Relaxed structures: HfGaAl2

In HfGaAl2, one Al atom in 18 was replaced by Si, Zn or Cd. All runs used one cell of 36 atoms, in which the atoms and the lattice relaxed.

HfGaAl2 (I4/mmm), relaxed in PBEsol:
{"group": "I4/mmm", "cell": {"a": 3.875, "c": 8.972}, "sites": [["Al", "4d", 0, 0.5, 0.25], ["Ga", "2b", 0, 0, 0.5], ["Hf", "2a", 0, 0, 0]]}

HfGaAl2 (I4/mmm), relaxed in HSE12s:
{"group": "I4/mmm", "cell": {"a": 3.901, "c": 9.043}, "sites": [["Al", "4d", 0, 0.5, 0.25], ["Ga", "2b", 0, 0, 0.5], ["Hf", "2a", 0, 0, 0]]}

HfGaAl2 (I4/mmm), relaxed in HSE06:
{"group": "I4/mmm", "cell": {"a": 3.898, "c": 9.045}, "sites": [["Al", "4d", 0, 0.5, 0.25], ["Ga", "2b", 0, 0, 0.5], ["Hf", "2a", 0, 0, 0]]}

Si substituting for Al in HfGaAl2 (I4/mmm), 1 in 18, relaxed in r2SCAN:
{"group": "I-4m2", "cell": {"a": 11.641, "c": 8.974}, "sites": [["Al", "2b", 0, 0, 0.5], ["Al", "8g", 0.1648, 0.1648, 0], ["Al", "8g", 0.1677, 0.1677, 0.5], ["Al", "8i", 0, 0.3339, 0.4985], ["Al", "8i", 0, 0.3339, 0.9998], ["Ga", "2d", 0, 0.5, 0.75], ["Ga", "8h", 0.1664, 0.3336, 0.25], ["Ga", "8i", 0, 0.1692, 0.7375], ["Hf", "2c", 0, 0.5, 0.25], ["Hf", "8h", 0.1671, 0.3329, 0.75], ["Hf", "8i", 0, 0.1635, 0.2465], ["Si", "2a", 0, 0, 0]]}

Si substituting for Al in HfGaAl2 (I4/mmm), 1 in 18, relaxed in PBEsol:
{"group": "I-4m2", "cell": {"a": 11.606, "c": 8.937}, "sites": [["Al", "2c", 0, 0.5, 0.25], ["Al", "8h", 0.1648, 0.3352, 0.75], ["Al", "8h", 0.1675, 0.3325, 0.25], ["Al", "8i", 0, 0.166, 0.7499], ["Al", "8i", 0, 0.1663, 0.2487], ["Ga", "2b", 0, 0, 0.5], ["Ga", "8g", 0.1664, 0.1664, 0], ["Ga", "8i", 0, 0.3309, 0.4904], ["Hf", "2a", 0, 0, 0], ["Hf", "8g", 0.167, 0.167, 0.5], ["Hf", "8i", 0, 0.3364, 0.9965], ["Si", "2d", 0, 0.5, 0.75]]}

Si substituting for Al in HfGaAl2 (I4/mmm), 1 in 18, relaxed in HSE12s:
{"group": "I-4m2", "cell": {"a": 11.683, "c": 9.006}, "sites": [["Al", "2a", 0, 0, 0], ["Al", "8g", 0.1647, 0.1647, 0.5], ["Al", "8g", 0.1676, 0.1676, 0], ["Al", "8i", 0, 0.3339, 0.9989], ["Al", "8i", 0, 0.334, 0.4998], ["Ga", "2c", 0, 0.5, 0.25], ["Ga", "8h", 0.1663, 0.3337, 0.75], ["Ga", "8i", 0, 0.1691, 0.2393], ["Hf", "2d", 0, 0.5, 0.75], ["Hf", "8h", 0.1671, 0.3329, 0.25], ["Hf", "8i", 0, 0.1636, 0.7465], ["Si", "2b", 0, 0, 0.5]]}

Si substituting for Al in HfGaAl2 (I4/mmm), 1 in 18, relaxed in HSE06:
{"group": "I-4m2", "cell": {"a": 11.676, "c": 9.008}, "sites": [["Al", "2a", 0, 0, 0], ["Al", "8g", 0.1647, 0.1647, 0.5], ["Al", "8g", 0.1676, 0.1676, 0], ["Al", "8i", 0, 0.3338, 0.9989], ["Al", "8i", 0, 0.334, 0.4998], ["Ga", "2c", 0, 0.5, 0.25], ["Ga", "8h", 0.1663, 0.3337, 0.75], ["Ga", "8i", 0, 0.1691, 0.2395], ["Hf", "2d", 0, 0.5, 0.75], ["Hf", "8h", 0.1671, 0.3329, 0.25], ["Hf", "8i", 0, 0.1636, 0.7465], ["Si", "2b", 0, 0, 0.5]]}

Zn substituting for Al in HfGaAl2 (I4/mmm), 1 in 18, relaxed in r2SCAN:
{"group": "I-4m2", "cell": {"a": 11.643, "c": 9.025}, "sites": [["Al", "2a", 0, 0, 0], ["Al", "8g", 0.1647, 0.1647, 0.5], ["Al", "8g", 0.1672, 0.1672, 0], ["Al", "8i", 0, 0.333, 0.5007], ["Al", "8i", 0, 0.3333, 0.0008], ["Ga", "2c", 0, 0.5, 0.25], ["Ga", "8h", 0.1667, 0.3333, 0.75], ["Ga", "8i", 0, 0.1658, 0.2555], ["Hf", "2d", 0, 0.5, 0.75], ["Hf", "8h", 0.1667, 0.3333, 0.25], ["Hf", "8i", 0, 0.1672, 0.7513], ["Zn", "2b", 0, 0, 0.5]]}

Zn substituting for Al in HfGaAl2 (I4/mmm), 1 in 18, relaxed in PBEsol:
{"group": "I-4m2", "cell": {"a": 11.608, "c": 8.988}, "sites": [["Al", "2c", 0, 0.5, 0.25], ["Al", "8h", 0.1644, 0.3356, 0.75], ["Al", "8h", 0.1673, 0.3327, 0.25], ["Al", "8i", 0, 0.1667, 0.2508], ["Al", "8i", 0, 0.1669, 0.7507], ["Ga", "2b", 0, 0, 0.5], ["Ga", "8g", 0.1667, 0.1667, 0], ["Ga", "8i", 0, 0.3342, 0.5051], ["Hf", "2a", 0, 0, 0], ["Hf", "8g", 0.1667, 0.1667, 0.5], ["Hf", "8i", 0, 0.3329, 0.0013], ["Zn", "2d", 0, 0.5, 0.75]]}

Zn substituting for Al in HfGaAl2 (I4/mmm), 1 in 18, relaxed in HSE12s:
{"group": "I-4m2", "cell": {"a": 11.691, "c": 9.069}, "sites": [["Al", "2a", 0, 0, 0], ["Al", "8g", 0.1656, 0.1656, 0.5], ["Al", "8g", 0.167, 0.167, 0], ["Al", "8i", 0, 0.3327, 0.5008], ["Al", "8i", 0, 0.3334, 0.0008], ["Ga", "2c", 0, 0.5, 0.25], ["Ga", "8h", 0.1668, 0.3332, 0.75], ["Ga", "8i", 0, 0.1658, 0.2558], ["Hf", "2d", 0, 0.5, 0.75], ["Hf", "8h", 0.1666, 0.3334, 0.25], ["Hf", "8i", 0, 0.1674, 0.7515], ["Zn", "2b", 0, 0, 0.5]]}

Zn substituting for Al in HfGaAl2 (I4/mmm), 1 in 18, relaxed in HSE06:
{"group": "I-4m2", "cell": {"a": 11.681, "c": 9.069}, "sites": [["Al", "2c", 0, 0.5, 0.25], ["Al", "8h", 0.1653, 0.3347, 0.75], ["Al", "8h", 0.167, 0.333, 0.25], ["Al", "8i", 0, 0.1667, 0.2508], ["Al", "8i", 0, 0.1672, 0.7508], ["Ga", "2b", 0, 0, 0.5], ["Ga", "8g", 0.1668, 0.1668, 0], ["Ga", "8i", 0, 0.3343, 0.5057], ["Hf", "2a", 0, 0, 0], ["Hf", "8g", 0.1666, 0.1666, 0.5], ["Hf", "8i", 0, 0.3327, 0.0015], ["Zn", "2d", 0, 0.5, 0.75]]}

Cd substituting for Al in HfGaAl2 (I4/mmm), 1 in 18, relaxed in r2SCAN:
{"group": "I-4m2", "cell": {"a": 11.679, "c": 9.06}, "sites": [["Al", "2c", 0, 0.5, 0.25], ["Al", "8h", 0.1663, 0.3337, 0.25], ["Al", "8h", 0.1689, 0.3311, 0.75], ["Al", "8i", 0, 0.1657, 0.2504], ["Al", "8i", 0, 0.1681, 0.75], ["Cd", "2d", 0, 0.5, 0.75], ["Ga", "2b", 0, 0, 0.5], ["Ga", "8g", 0.1667, 0.1667, 0], ["Ga", "8i", 0, 0.3337, 0.4995], ["Hf", "2a", 0, 0, 0], ["Hf", "8g", 0.1665, 0.1665, 0.5], ["Hf", "8i", 0, 0.3312, 0.0031]]}

Cd substituting for Al in HfGaAl2 (I4/mmm), 1 in 18, relaxed in PBEsol:
{"group": "I-4m2", "cell": {"a": 11.642, "c": 9.02}, "sites": [["Al", "2a", 0, 0, 0], ["Al", "8g", 0.1664, 0.1664, 0], ["Al", "8g", 0.1685, 0.1685, 0.5], ["Al", "8i", 0, 0.3321, 0.5], ["Al", "8i", 0, 0.3342, 0.0005], ["Cd", "2b", 0, 0, 0.5], ["Ga", "2c", 0, 0.5, 0.25], ["Ga", "8h", 0.1667, 0.3333, 0.75], ["Ga", "8i", 0, 0.1662, 0.2503], ["Hf", "2d", 0, 0.5, 0.75], ["Hf", "8h", 0.1666, 0.3334, 0.25], ["Hf", "8i", 0, 0.1687, 0.7531]]}

Cd substituting for Al in HfGaAl2 (I4/mmm), 1 in 18, relaxed in HSE12s:
{"group": "I-4m2", "cell": {"a": 11.723, "c": 9.102}, "sites": [["Al", "2a", 0, 0, 0], ["Al", "8g", 0.1662, 0.1662, 0], ["Al", "8g", 0.1693, 0.1693, 0.5], ["Al", "8i", 0, 0.3317, 0.5001], ["Al", "8i", 0, 0.3343, 0.0004], ["Cd", "2b", 0, 0, 0.5], ["Ga", "2c", 0, 0.5, 0.25], ["Ga", "8h", 0.1668, 0.3332, 0.75], ["Ga", "8i", 0, 0.1662, 0.2505], ["Hf", "2d", 0, 0.5, 0.75], ["Hf", "8h", 0.1665, 0.3335, 0.25], ["Hf", "8i", 0, 0.1689, 0.7533]]}

Cd substituting for Al in HfGaAl2 (I4/mmm), 1 in 18, relaxed in HSE06:
{"group": "I-4m2", "cell": {"a": 11.714, "c": 9.103}, "sites": [["Al", "2a", 0, 0, 0], ["Al", "8g", 0.1662, 0.1662, 0], ["Al", "8g", 0.1691, 0.1691, 0.5], ["Al", "8i", 0, 0.3317, 0.5001], ["Al", "8i", 0, 0.3343, 0.0004], ["Cd", "2b", 0, 0, 0.5], ["Ga", "2c", 0, 0.5, 0.25], ["Ga", "8h", 0.1668, 0.3332, 0.75], ["Ga", "8i", 0, 0.1662, 0.2506], ["Hf", "2d", 0, 0.5, 0.75], ["Hf", "8h", 0.1665, 0.3335, 0.25], ["Hf", "8i", 0, 0.1689, 0.7533]]}
